Relaxed structures from a DFT study of C2H4 adsorbed on Si-terminated MnP-type RhSi(011) (axes b < a < c)

They can include metastable forms and reference structures, such as a clean host or a free molecule. Learned potentials proposed many of the starting structures, and made any amorphous part.

A slab (C2H4Rh48Si48), relaxed in rev-vdW-DF2 with the first 48 atoms held:
102
Lattice="13.2151 0 0 -5.5688 11.9845 0 0 0 22.5" pbc="T T F"
Si 12.645 1.027 6
Si 5.431 1.414 6
Si 7.949 4.023 6
Si 0.735 4.41 6
Si 3.253 7.019 6
Si 9.255 7.406 6
Si -1.443 10.016 6
Si 4.559 10.403 6
Rh 10.353 0.718 6.726
Rh 1.421 2.201 6.726
Rh 5.657 3.714 6.726
Rh 9.94 5.197 6.726
Rh 0.961 6.71 6.726
Rh 5.244 8.194 6.726
Rh -3.735 9.707 6.726
Rh 0.548 11.19 6.726
Rh 3.475 0.243 6.992
Rh 7.711 1.756 6.992
Rh -1.221 3.239 6.992
Rh 3.015 4.752 6.992
Rh 7.298 6.235 6.992
Rh -1.681 7.748 6.992
Rh 2.602 9.231 6.992
Rh 6.838 10.744 6.992
Si 3.701 2.543 7.718
Si 9.702 2.93 7.718
Si -0.995 5.539 7.718
Si 5.006 5.926 7.718
Si 7.524 8.535 7.718
Si 0.31 8.922 7.718
Si 2.828 11.531 7.718
Si -4.386 11.918 7.718
Si 0.161 2.173 8.795
Si 6.162 2.559 8.795
Si 8.68 5.169 8.795
Si 1.466 5.556 8.795
Si 3.984 8.165 8.795
Si -3.23 8.552 8.795
Si -0.712 11.161 8.795
Si 5.289 11.548 8.795
Rh 6.848 0.35 9.521
Rh 11.084 1.863 9.521
Rh 2.152 3.346 9.521
Rh 6.388 4.859 9.521
Rh -2.544 6.343 9.521
Rh 1.692 7.856 9.521
Rh 5.975 9.339 9.521
Rh -3.004 10.852 9.521
Rh 4.223 1.394 9.731
Rh 8.44 2.927 9.717
Rh -0.471 4.391 9.724
Rh 3.744 5.916 9.732
Rh 8.047 7.387 9.732
Rh -0.949 8.911 9.734
Rh 7.563 11.909 9.726
Rh 3.368 10.415 9.779
Si 9.134 0.74 10.482
Si 1.926 1.083 10.473
Si 4.425 3.703 10.478
Si 10.452 4.077 10.475
Si -0.271 6.698 10.485
Si 5.753 7.066 10.478
Si 8.253 9.696 10.476
Si 1.059 10.072 10.491
Si 5.618 0.451 11.665
Si 11.649 0.82 11.684
Si 0.91 3.461 11.661
Si 7.001 3.767 11.654
Si 9.443 6.448 11.67
Si 2.307 6.78 11.669
Si 4.732 9.401 11.654
Si -2.38 9.774 11.665
Rh 3.308 0.166 12.25
Rh 7.729 1.555 12.213
Rh -1.388 3.164 12.232
Rh 6.829 10.554 12.237
Rh 3.013 4.568 12.263
Rh 7.139 6.144 12.25
Rh -1.687 7.562 12.267
Rh 2.425 9.138 12.278
Rh 0.698 1.162 12.483
Rh 5.011 2.624 12.491
Rh 9.217 4.144 12.463
Rh 0.312 5.63 12.5
Rh 4.54 7.138 12.504
Rh 8.836 8.628 12.499
Rh -0.161 10.156 12.505
Rh 4.167 11.531 12.516
Si 2.699 2.336 13.034
Si 5.244 4.926 13.041
Si 6.545 8.31 13.033
Si -4.159 10.94 13.017
Si -1.997 5.307 13.06
Si 0.535 7.932 13.052
Si 1.838 11.344 13.069
Si 9.904 1.977 13.255
H 5.966 11.617 14.601
C 4.895 11.842 14.572
C 10.146 1.264 15.007
H 4.311 11.034 15.03
H 9.181 1.342 15.531
H 10.936 1.76 15.588

A slab (C2H4Rh48Si48), relaxed in rev-vdW-DF2 with the first 48 atoms held:
102
Lattice="13.2151 0 0 -5.5688 11.9845 0 0 0 22.5" pbc="T T F"
Si 12.645 1.027 6
Si 5.431 1.414 6
Si 7.949 4.023 6
Si 0.735 4.41 6
Si 3.253 7.019 6
Si 9.255 7.406 6
Si -1.443 10.016 6
Si 4.559 10.403 6
Rh 10.353 0.718 6.726
Rh 1.421 2.201 6.726
Rh 5.657 3.714 6.726
Rh 9.94 5.197 6.726
Rh 0.961 6.71 6.726
Rh 5.244 8.194 6.726
Rh -3.735 9.707 6.726
Rh 0.548 11.19 6.726
Rh 3.475 0.243 6.992
Rh 7.711 1.756 6.992
Rh -1.221 3.239 6.992
Rh 3.015 4.752 6.992
Rh 7.298 6.235 6.992
Rh -1.681 7.748 6.992
Rh 2.602 9.231 6.992
Rh 6.838 10.744 6.992
Si 3.701 2.543 7.718
Si 9.702 2.93 7.718
Si -0.995 5.539 7.718
Si 5.006 5.926 7.718
Si 7.524 8.535 7.718
Si 0.31 8.922 7.718
Si 2.828 11.531 7.718
Si -4.386 11.918 7.718
Si 0.161 2.173 8.795
Si 6.162 2.559 8.795
Si 8.68 5.169 8.795
Si 1.466 5.556 8.795
Si 3.984 8.165 8.795
Si -3.23 8.552 8.795
Si -0.712 11.161 8.795
Si 5.289 11.548 8.795
Rh 6.848 0.35 9.521
Rh 11.084 1.863 9.521
Rh 2.152 3.346 9.521
Rh 6.388 4.859 9.521
Rh -2.544 6.343 9.521
Rh 1.692 7.856 9.521
Rh 5.975 9.339 9.521
Rh -3.004 10.852 9.521
Rh 4.223 1.396 9.735
Rh 8.442 2.922 9.732
Rh -0.472 4.387 9.719
Rh 3.745 5.916 9.733
Rh 8.052 7.388 9.728
Rh 3.352 10.382 9.73
Rh 7.57 11.907 9.735
Rh -0.953 8.905 9.765
Si 9.129 0.708 10.488
Si 1.933 1.081 10.483
Si 4.426 3.704 10.482
Si 10.463 4.082 10.476
Si -0.283 6.693 10.48
Si 5.757 7.077 10.472
Si 8.255 9.69 10.484
Si 1.07 10.071 10.469
Si -2.378 9.802 11.648
Si 5.62 0.471 11.668
Si 11.707 0.79 11.669
Si 0.911 3.457 11.656
Si 7.001 3.78 11.659
Si 9.487 6.399 11.661
Si 2.307 6.782 11.666
Si 4.746 9.453 11.664
Rh -1.391 3.155 12.238
Rh 7.15 6.156 12.24
Rh 3.321 0.174 12.274
Rh 7.717 1.573 12.266
Rh 3.008 4.579 12.258
Rh 2.446 9.146 12.258
Rh 6.847 10.56 12.265
Rh 9.224 4.142 12.449
Rh -1.765 7.597 12.356
Rh 0.72 1.168 12.5
Rh 5.013 2.646 12.505
Rh 0.28 5.622 12.459
Rh 4.545 7.155 12.49
Rh 8.853 8.63 12.505
Rh -0.15 10.148 12.472
Rh 4.152 11.627 12.508
Si 2.709 2.351 13.041
Si 5.248 4.951 13.038
Si 0.541 7.918 13.027
Si 6.545 8.325 13.027
Si -4.151 10.947 13.041
Si 1.843 11.325 13.032
Si 9.949 1.954 13.068
Si -1.989 5.281 13.286
C -2.475 7.503 14.451
H -3.557 7.73 14.505
H -1.929 8.312 14.949
C -2.208 6.094 14.983
H -1.244 6.042 15.514
H 10.214 5.689 15.629

A slab (C2H4Rh48Si48), relaxed in rev-vdW-DF2 with the first 48 atoms held:
102
Lattice="13.2151 0 0 -5.5688 11.9845 0 0 0 22.5" pbc="T T F"
Si 12.645 1.027 6
Si 5.431 1.414 6
Si 7.949 4.023 6
Si 0.735 4.41 6
Si 3.253 7.019 6
Si 9.255 7.406 6
Si -1.443 10.016 6
Si 4.559 10.403 6
Rh 10.353 0.718 6.726
Rh 1.421 2.201 6.726
Rh 5.657 3.714 6.726
Rh 9.94 5.197 6.726
Rh 0.961 6.71 6.726
Rh 5.244 8.194 6.726
Rh -3.735 9.707 6.726
Rh 0.548 11.19 6.726
Rh 3.475 0.243 6.992
Rh 7.711 1.756 6.992
Rh -1.221 3.239 6.992
Rh 3.015 4.752 6.992
Rh 7.298 6.235 6.992
Rh -1.681 7.748 6.992
Rh 2.602 9.231 6.992
Rh 6.838 10.744 6.992
Si 3.701 2.543 7.718
Si 9.702 2.93 7.718
Si -0.995 5.539 7.718
Si 5.006 5.926 7.718
Si 7.524 8.535 7.718
Si 0.31 8.922 7.718
Si 2.828 11.531 7.718
Si -4.386 11.918 7.718
Si 0.161 2.173 8.795
Si 6.162 2.559 8.795
Si 8.68 5.169 8.795
Si 1.466 5.556 8.795
Si 3.984 8.165 8.795
Si -3.23 8.552 8.795
Si -0.712 11.161 8.795
Si 5.289 11.548 8.795
Rh 6.848 0.35 9.521
Rh 11.084 1.863 9.521
Rh 2.152 3.346 9.521
Rh 6.388 4.859 9.521
Rh -2.544 6.343 9.521
Rh 1.692 7.856 9.521
Rh 5.975 9.339 9.521
Rh -3.004 10.852 9.521
Rh 4.221 1.394 9.731
Rh 8.434 2.912 9.749
Rh -0.468 4.389 9.719
Rh 3.745 5.912 9.732
Rh 8.046 7.387 9.733
Rh -0.95 8.913 9.738
Rh 3.352 10.383 9.721
Rh 7.566 11.912 9.729
Si 10.473 4.069 10.446
Si 9.133 0.72 10.487
Si 1.923 1.083 10.479
Si 4.425 3.701 10.482
Si -0.27 6.696 10.485
Si 5.754 7.071 10.483
Si 8.25 9.7 10.476
Si 1.058 10.07 10.465
Si 6.989 3.793 11.638
Si 5.608 0.462 11.659
Si 11.658 0.817 11.704
Si 0.913 3.457 11.66
Si 9.443 6.462 11.671
Si 2.31 6.765 11.663
Si 4.74 9.432 11.652
Si -2.387 9.775 11.666
Rh -1.384 3.163 12.232
Rh 2.438 9.126 12.23
Rh 6.824 10.571 12.247
Rh 3.308 0.163 12.255
Rh 7.673 1.601 12.342
Rh 3.012 4.565 12.268
Rh 7.141 6.155 12.265
Rh -1.686 7.564 12.268
Rh 9.226 4.145 12.395
Rh 4.132 11.604 12.445
Rh 0.702 1.164 12.496
Rh 5.007 2.637 12.504
Rh 0.315 5.63 12.502
Rh 4.541 7.15 12.502
Rh 8.83 8.636 12.498
Rh -0.154 10.149 12.488
Si 2.7 2.334 13.043
Si 5.239 4.945 13.047
Si -2 5.304 13.047
Si 0.543 7.929 13.044
Si 6.533 8.336 13.039
Si -4.164 10.94 13.033
Si 1.861 11.299 12.991
Si 9.957 1.95 13.26
C 7.733 1.984 14.53
H 7.354 3.009 14.621
H 7.04 1.299 15.035
C 9.193 1.868 14.998
H 9.403 0.906 15.489
H 9.496 2.694 15.663

A slab (C2H4Rh48Si48), relaxed in rev-vdW-DF2 with the first 48 atoms held:
102
Lattice="13.2151 0 0 -5.5688 11.9845 0 0 0 22.5" pbc="T T F"
Si 12.645 1.027 6
Si 5.431 1.414 6
Si 7.949 4.023 6
Si 0.735 4.41 6
Si 3.253 7.019 6
Si 9.255 7.406 6
Si -1.443 10.016 6
Si 4.559 10.403 6
Rh 10.353 0.718 6.726
Rh 1.421 2.201 6.726
Rh 5.657 3.714 6.726
Rh 9.94 5.197 6.726
Rh 0.961 6.71 6.726
Rh 5.244 8.194 6.726
Rh -3.735 9.707 6.726
Rh 0.548 11.19 6.726
Rh 3.475 0.243 6.992
Rh 7.711 1.756 6.992
Rh -1.221 3.239 6.992
Rh 3.015 4.752 6.992
Rh 7.298 6.235 6.992
Rh -1.681 7.748 6.992
Rh 2.602 9.231 6.992
Rh 6.838 10.744 6.992
Si 3.701 2.543 7.718
Si 9.702 2.93 7.718
Si -0.995 5.539 7.718
Si 5.006 5.926 7.718
Si 7.524 8.535 7.718
Si 0.31 8.922 7.718
Si 2.828 11.531 7.718
Si -4.386 11.918 7.718
Si 0.161 2.173 8.795
Si 6.162 2.559 8.795
Si 8.68 5.169 8.795
Si 1.466 5.556 8.795
Si 3.984 8.165 8.795
Si -3.23 8.552 8.795
Si -0.712 11.161 8.795
Si 5.289 11.548 8.795
Rh 6.848 0.35 9.521
Rh 11.084 1.863 9.521
Rh 2.152 3.346 9.521
Rh 6.388 4.859 9.521
Rh -2.544 6.343 9.521
Rh 1.692 7.856 9.521
Rh 5.975 9.339 9.521
Rh -3.004 10.852 9.521
Rh 4.244 1.401 9.668
Rh 8.438 2.924 9.738
Rh -0.462 4.394 9.727
Rh 3.744 5.906 9.742
Rh 8.049 7.398 9.741
Rh -0.955 8.918 9.733
Rh 3.355 10.384 9.726
Rh 7.548 11.887 9.707
Si 1.946 1.096 10.365
Si 9.11 0.708 10.483
Si 4.408 3.691 10.524
Si 10.452 4.087 10.468
Si -0.265 6.701 10.477
Si 5.753 7.075 10.491
Si 8.268 9.697 10.538
Si 1.06 10.067 10.466
Si 5.632 0.483 11.642
Si 11.649 0.758 11.636
Si 6.982 3.788 11.684
Si 9.427 6.505 11.687
Si 2.337 6.752 11.678
Si 4.766 9.455 11.675
Si -2.433 9.82 11.743
Si 0.992 3.414 11.756
Rh 3.333 0.171 12.03
Rh -1.379 3.152 12.221
Rh 2.45 9.15 12.241
Rh 0.658 1.121 12.259
Rh 7.713 1.588 12.274
Rh 3.009 4.545 12.307
Rh 7.136 6.166 12.272
Rh -1.676 7.586 12.256
Rh 6.86 10.56 12.273
Rh 4.983 2.608 12.528
Rh 9.235 4.173 12.481
Rh 0.322 5.625 12.492
Rh 4.553 7.165 12.512
Rh -0.155 10.16 12.476
Rh 4.133 11.626 12.509
Rh 8.871 8.691 12.58
Si 9.938 1.963 13.038
Si -1.979 5.341 13.002
Si 0.553 7.941 13.02
Si 1.829 11.328 13.035
Si 5.218 4.922 13.08
Si 6.553 8.352 13.084
Si 2.685 2.084 13.34
Si -4.088 11.126 13.335
C 2.157 1.406 15.086
C -3.634 11.839 15.087
H 1.22 1.919 15.358
H -2.705 11.323 15.381
H 2.907 1.683 15.845
H -4.405 11.567 15.826
